Relaxed crystal structures

LiNi2Ga (Fm-3m), relaxed in PBE:
{"group": "Fm-3m", "cell": {"a": 5.699}, "sites": [["Ga", "4a", 0, 0, 0], ["Li", "4b", 0.5, 0.5, 0.5], ["Ni", "8c", 0.25, 0.25, 0.25]]}

LiNi2Ge (Fm-3m), relaxed in PBE:
{"group": "Fm-3m", "cell": {"a": 5.682}, "sites": [["Ge", "4a", 0, 0, 0], ["Li", "4b", 0.5, 0.5, 0.5], ["Ni", "8c", 0.25, 0.25, 0.25]]}

LiGaO2 (I41/amd), relaxed in PBE:
{"group": "I4_1/amd", "origin": 1, "cell": {"a": 4.086, "c": 8.673}, "sites": [["Ga", "4a", 0, 0, 0], ["Li", "4b", 0, 0, 0.5], ["O", "8e", 0, 0, 0.2269]]}

LiGaO2 (P4/mmm), relaxed in PBE:
{"group": "P4/mmm", "cell": {"a": 3, "c": 3.846}, "sites": [["Ga", "1a", 0, 0, 0], ["Li", "1d", 0.5, 0.5, 0.5], ["O", "1c", 0.5, 0.5, 0], ["O", "1b", 0, 0, 0.5]]}

Li2Ni5Ga (I4/mmm), relaxed in PBE:
{"group": "I4/mmm", "cell": {"a": 5.14, "c": 6.803}, "sites": [["Ga", "2a", 0, 0, 0], ["Ni", "2b", 0, 0, 0.5], ["Li", "4c", 0, 0.5, 0], ["Ni", "8f", 0.25, 0.25, 0.25]]}

Li2Mo5Ga (I4/mmm), relaxed in PBE:
{"group": "I4/mmm", "cell": {"a": 6.573, "c": 5.477}, "sites": [["Ga", "2a", 0, 0, 0], ["Mo", "2b", 0, 0, 0.5], ["Li", "4c", 0, 0.5, 0], ["Mo", "8f", 0.25, 0.25, 0.25]]}

Li2Mo5Ga (P4/mmm), relaxed in PBE:
{"group": "P4/mmm", "cell": {"a": 3.18, "c": 11.872}, "sites": [["Mo", "1a", 0, 0, 0], ["Mo", "2h", 0.5, 0.5, 0.1347], ["Mo", "2g", 0, 0, 0.2574], ["Li", "2h", 0.5, 0.5, 0.3839], ["Ga", "1b", 0, 0, 0.5]]}

LiNi2Ga (I4/mmm), relaxed in PBE:
{"group": "I4/mmm", "cell": {"a": 3.868, "c": 6.19}, "sites": [["Ga", "2a", 0, 0, 0], ["Li", "2b", 0, 0, 0.5], ["Ni", "4d", 0, 0.5, 0.25]]}
